Relaxed point defects in BaAu2O2 (I41/amd)

Each is one defect in a periodic cell, named by the atoms that it adds and removes. Nearby atoms may have rearranged, and its site needn't be the most stable one. Unless it was free, the lattice is the bulk crystal's, which may come from another functional.

One O vacancy (Au20Ba10O19), loosely relaxed in r2SCAN:
49
Lattice="0 0 -10.6105 9.0123 3.0041 -5.3053 3.0041 -9.0123 -5.3053" pbc="T T T"
Au 7.481 -7.488 -18.524
O 5.957 -7.529 -17.186
O 9.072 -4.447 -17.249
Au 9.007 0.144 -15.982
Au 9.074 -5.964 -15.915
Au 9.022 -2.905 -15.913
Au 3.034 -8.818 -15.028
Ba 6.255 -7.488 -14.563
O 6.038 -4.537 -14.624
Ba 5.95 -1.466 -14.576
O 9.02 -1.357 -14.589
Au 4.502 -4.566 -13.298
Au 7.528 -4.51 -13.252
Au 10.524 -4.463 -13.316
Au 7.502 1.545 -13.297
O 5.978 -7.568 -11.959
Ba 3.006 -7.449 -11.952
Ba 9.085 -1.573 -11.975
O 6.063 -1.505 -11.991
Ba 2.739 -1.364 -11.958
O 9.049 1.505 -11.984
O 2.988 -4.606 -11.947
O 9.045 -4.513 -11.905
Au 6.065 0.008 -10.656
Au 5.964 -6.05 -10.614
Au 5.957 -3.01 -10.647
O 3.011 -7.414 -9.38
O 3.085 -1.429 -9.358
Ba 8.991 1.442 -9.366
O 5.902 -4.514 -9.266
Ba 8.785 -4.45 -9.264
Ba 2.996 -4.429 -9.322
O 8.97 -1.507 -9.344
O 6.072 1.508 -9.269
Au 4.493 -7.473 -7.998
Au 10.504 -1.562 -8.011
Au 1.553 -1.449 -8.019
Au 4.537 -1.513 -7.94
Au 7.504 -1.546 -7.93
O 9.008 1.512 -6.836
O 2.94 -4.648 -6.624
Ba 5.861 -4.54 -6.595
O 6.011 -1.623 -6.562
Ba 6.274 1.639 -6.593
Au 2.987 -6.474 -5.489
Au 2.991 -3.157 -5.261
Au 3.007 -0.077 -5.31
O 3.05 -1.594 -3.954
O 5.952 1.548 -3.995

One O vacancy (Au20Ba10O19, charge +2), loosely relaxed in HSE06:
49
Lattice="0 0 -10.6105 9.0123 3.0041 -5.3053 3.0041 -9.0123 -5.3053" pbc="T T T"
O 9.071 -4.434 -17.271
O 6.021 -7.637 -17.228
Au 9.028 -0.012 -16.084
Au 9.08 -5.944 -15.934
Au 9 -2.927 -15.932
Au 8.925 2.594 -15.451
Ba 6.262 -7.507 -14.603
O 5.973 -4.61 -14.61
Ba 5.965 -1.592 -14.616
O 8.939 -1.392 -14.614
Au 4.472 -4.58 -13.259
Au 7.483 -4.527 -13.272
Au 10.488 -4.489 -13.295
Au 7.503 1.904 -13.279
Ba 9.048 -1.612 -11.955
Ba 3.051 -1.471 -11.976
O 6.08 -1.469 -11.997
O 9.008 1.834 -11.955
O 6.076 -7.532 -11.938
O 2.984 -4.505 -11.883
O 8.991 -4.492 -11.927
Ba 3.036 -7.368 -11.848
Au 6.102 0.046 -10.665
Au 5.978 -6.018 -10.6
Au 5.963 -2.966 -10.642
Ba 9.051 1.492 -9.35
O 3.01 -7.446 -9.307
O 5.884 -4.473 -9.282
Ba 8.731 -4.369 -9.268
O 3.009 -1.444 -9.299
O 9.007 -1.405 -9.306
O 6.078 1.54 -9.291
Ba 3.027 -4.434 -9.22
Au 4.525 -7.545 -7.973
Au 1.51 -1.284 -7.972
Au 7.529 -7.444 -7.947
Au 4.5 -1.521 -7.934
Au 7.501 -1.458 -7.948
Au 10.501 -1.465 -7.941
O 9.14 1.63 -6.669
Ba 5.882 -4.567 -6.596
O 6.008 -1.591 -6.604
Ba 5.998 1.601 -6.612
O 2.938 -4.875 -6.456
Au 2.947 -6.801 -5.556
Au 3.059 -0.084 -5.341
Au 2.982 -3.264 -5.244
O 3.059 -1.629 -4.039
O 6.004 1.838 -3.983

One O vacancy (Au20Ba10O19, charge +1, atomic moments summing to 0.8 μB), relaxed in HSE06:
49
Lattice="0 0 -10.6105 9.0123 3.0041 -5.3053 3.0041 -9.0123 -5.3053" pbc="T T T"
O 9.083 -4.428 -17.257
O 5.992 -7.594 -17.225
Au 9.004 0.09 -15.982
Au 9.069 -5.944 -15.923
Au 9.008 -2.905 -15.923
Au 9.009 2.887 -15.412
Ba 6.245 -7.507 -14.591
O 6.003 -4.586 -14.614
Ba 5.979 -1.505 -14.598
O 8.957 -1.377 -14.591
Au 4.485 -4.587 -13.283
Au 7.502 -4.517 -13.265
Au 10.502 -4.479 -13.301
Au 7.508 1.71 -13.284
O 6.052 -7.538 -11.956
Ba 9.074 -1.586 -11.951
Ba 2.967 -1.459 -11.963
O 6.038 -1.488 -11.983
Ba 3.013 -7.438 -11.902
O 2.986 -4.552 -11.921
O 9.012 -4.49 -11.919
O 9.019 1.692 -11.948
Au 6.07 0.029 -10.654
Au 5.982 -6.03 -10.614
Au 5.962 -2.99 -10.637
O 3.003 -7.46 -9.342
Ba 3.022 -4.456 -9.267
O 5.913 -4.499 -9.277
Ba 8.772 -4.446 -9.26
O 3.029 -1.473 -9.308
O 8.993 -1.453 -9.32
O 6.07 1.532 -9.288
Ba 9.031 1.473 -9.331
Au 4.504 -7.529 -7.986
Au 10.505 -1.514 -7.978
Au 1.516 -1.37 -7.981
Au 7.504 -7.479 -7.946
Au 4.513 -1.529 -7.934
Au 7.505 -1.495 -7.944
O 9.041 1.618 -6.668
Ba 5.871 -4.543 -6.591
O 6.013 -1.593 -6.591
Ba 6.095 1.607 -6.616
O 2.941 -4.738 -6.541
Au 2.981 -6.606 -5.511
Au 2.985 -3.179 -5.262
Au 3.041 -0.065 -5.335
O 3.043 -1.588 -4.002
O 5.991 1.666 -3.994

One O vacancy (Au20Ba10O19), loosely relaxed in HSE06:
49
Lattice="0 0 -10.6105 9.0123 3.0041 -5.3053 3.0041 -9.0123 -5.3053" pbc="T T T"
O 5.978 -7.537 -17.204
O 9.076 -4.452 -17.247
Au 9.019 0.12 -15.986
Au 9.069 -5.967 -15.918
Au 9.014 -2.918 -15.917
Au 3.013 -8.78 -15.041
O 6.031 -4.531 -14.615
Ba 5.955 -1.476 -14.58
O 8.997 -1.377 -14.598
Ba 6.266 -7.491 -14.547
Au 4.496 -4.585 -13.303
Au 7.521 -4.511 -13.254
Au 10.52 -4.467 -13.292
Au 7.501 1.552 -13.307
O 2.986 -4.644 -11.962
Ba 9.083 -1.561 -11.979
O 6.113 -1.501 -11.985
Ba 2.738 -1.376 -11.952
O 9.027 1.494 -11.99
Ba 3 -7.46 -11.91
O 5.964 -7.547 -11.947
O 9.031 -4.52 -11.908
Au 5.961 -6.036 -10.612
Au 5.975 -2.999 -10.647
Au 6.075 0.007 -10.649
Ba 9.011 1.421 -9.361
O 3.004 -7.421 -9.343
O 5.905 -4.501 -9.278
Ba 8.775 -4.452 -9.256
Ba 3.009 -4.443 -9.327
O 8.978 -1.515 -9.342
O 3.063 -1.428 -9.326
O 6.069 1.512 -9.28
Au 4.492 -7.483 -7.976
Au 10.509 -1.582 -8.022
Au 1.533 -1.459 -8.008
Au 7.487 -7.488 -7.934
Au 4.529 -1.513 -7.933
Au 7.505 -1.548 -7.945
O 9.021 1.481 -6.835
O 2.945 -4.62 -6.628
Ba 5.845 -4.528 -6.59
O 6.019 -1.625 -6.58
Ba 6.303 1.643 -6.608
Au 2.992 -6.431 -5.483
Au 2.986 -3.123 -5.275
Au 3.003 -0.058 -5.318
O 3.04 -1.57 -3.968
O 5.964 1.568 -4.004
